Relaxed structures from a DFT study of the aqueous cleavage of the Y-O bond of Y(OH)2(H2O)-OSi(OH)3 (a cluster model of a silicate of Y) by HF2⁻; 3 further explicit waters

They can include metastable forms and fragments. Learned potentials proposed many of the starting structures.

The reactants' complex (2 F, 14 H, 10 O, 1 Si and 1 Y atoms, charge -1, singlet), relaxed in B3LYP-D4 in a continuum of water:
28
pbc="F F F"
O 0.154 2.586 -2.103
Si -1.199 2.35 -1.185
O -2.312 1.44 -1.988
O -1.959 3.826 -1.13
O -0.83 1.743 0.249
Y -0.021 0.035 1.324
O 0.447 -0.987 -0.878
O -0.4 0.568 3.328
O -1.973 -1.248 0.863
F 2.059 0.853 -1.714
F -2.014 -1.12 -1.675
O 2.14 0.901 0.823
O 1.503 -3.38 -0.155
O 1.145 -1.933 2.086
H 0.902 1.94 -1.966
H -2.225 0.451 -1.886
H -1.427 4.572 -0.819
H 1.04 -0.343 -1.359
H -0.54 0.686 4.272
H -2.798 -0.947 1.272
H -2.122 -1.24 -0.137
H -0.426 -1.049 -1.356
H 2.913 0.423 1.159
H 2.232 0.928 -0.184
H 1.17 -2.554 -0.587
H 2.422 -3.474 -0.451
H 1.342 -2.59 1.366
H 0.777 -2.435 2.829

The products' complex (2 F, 14 H, 10 O, 1 Si and 1 Y atoms, charge -1, singlet), relaxed in B3LYP-D4 in a continuum of water:
28
pbc="F F F"
O -2.69 0.235 1.986
Si -2.377 1.381 0.831
O -2.08 0.724 -0.594
O -3.701 2.384 0.873
O -1.182 2.398 1.34
Y 0.423 -2.025 0.434
O 1.983 -0.707 1.278
O -1.55 -1.733 -0.817
O 1.309 -1.224 -1.63
F 1.07 -4.01 0.527
F -0.908 -1.727 2.084
O 3.807 -0.629 -0.643
O 0.078 1.145 -1.957
O 1.313 1.79 0.469
H -2.047 -0.514 2.04
H -1.488 -1.926 -1.765
H -4.557 1.973 0.687
H 2.203 -0.73 2.22
H -1.831 -0.73 -0.741
H 0.878 -0.363 -1.877
H -0.809 1.047 -1.468
H 2.264 -1.013 -1.483
H 4.39 -1.401 -0.604
H 3.246 -0.674 0.187
H -0.097 1.628 -2.777
H 1.041 1.645 -0.462
H 1.568 0.884 0.799
H -0.256 2.172 1.062

An intermediate (2 F, 14 H, 10 O, 1 Si and 1 Y atoms, charge -1, singlet), relaxed in B3LYP-D4 in a continuum of water:
28
pbc="F F F"
O 1.096 2.369 -1.211
Si -0.019 2.138 -0.018
O 0.61 2.501 1.46
O -1.107 3.347 -0.35
O -0.662 0.67 -0.058
Y -0.188 -1.527 0.154
O -2.529 -1.923 -0.132
O 0.532 -1.675 -1.926
O 2.068 -0.954 0.709
F 1.645 0.534 2.776
F -0.025 -3.589 0.687
O 2.446 0.096 -1.829
O -3.243 0.573 -0.742
O -0.361 -1.031 2.535
H 1.615 1.573 -1.486
H 1.016 1.752 1.984
H -1.787 3.511 0.319
H -2.823 -2.636 -0.72
H 0.801 -2.524 -2.304
H 2.474 -0.488 -0.054
H -3.334 0.769 -1.686
H 2.064 -0.329 1.489
H 1.744 -0.619 -1.996
H 3.107 0.017 -2.531
H -2.275 0.72 -0.533
H -2.974 -1.087 -0.443
H 0.397 -0.409 2.762
H -0.288 -1.78 3.146

An intermediate (2 F, 14 H, 10 O, 1 Si and 1 Y atoms, charge -1, singlet), relaxed in B3LYP-D4 in a continuum of water:
28
pbc="F F F"
O 0.571 3.2 0.872
Si 0.978 1.856 -0.009
O 0.918 2.336 -1.587
O 2.512 1.515 0.461
O 0.014 0.591 0.249
Y 0.502 -1.683 0.379
O -1.794 -2.077 -0.374
O 2.469 -1.004 1.129
O -0.637 -1.668 2.524
F 0.984 -1.725 -1.73
F 0.821 -3.768 0.703
O 0.217 0.257 -3.242
O -2.05 0.363 -1.493
O -1.772 0.748 2.231
H -0.221 3.682 0.591
H 0.714 1.628 -2.245
H 2.621 0.546 0.741
H -2.071 -1.247 -0.848
H 3.275 -1.537 1.122
H -0.077 -1.759 3.311
H -1.544 0.325 -2.327
H -1.518 1.445 2.853
H 0.559 0.178 -4.144
H 0.55 -0.539 -2.746
H -1.338 0.556 -0.825
H -2.465 -2.233 0.308
H -1.104 -0.794 2.615
H -1.115 0.81 1.482

An intermediate (2 F, 14 H, 10 O, 1 Si and 1 Y atoms, charge -1, singlet), relaxed in B3LYP-D4 in a continuum of water:
28
pbc="F F F"
O -0.25 3.266 0.142
Si 0.427 1.868 -0.434
O 0.413 2.139 -2.055
O 1.824 1.483 0.217
O -0.615 0.592 -0.113
Y -0.323 -1.803 0.253
O -2.507 -1.804 0.523
O 1.983 -1.088 0.153
O 0.078 -1.124 2.526
F -0.232 -1.998 -1.894
F 0.135 -3.825 0.671
O 0.788 -0.155 -3.456
O -3.259 0.498 -0.442
O 1.619 1.036 2.805
H -0.208 3.402 1.099
H 0.573 1.333 -2.611
H 2.023 -0.066 0.152
H -3.114 -0.443 -0.1
H 2.472 -1.379 -0.632
H 0.66 -0.323 2.679
H -3.524 0.398 -1.368
H 1.761 1.256 1.831
H 1.73 -0.363 -3.551
H 0.422 -0.876 -2.879
H -1.585 0.715 -0.313
H -3.084 -2.578 0.559
H -0.707 -0.996 3.08
H 2.499 0.833 3.157
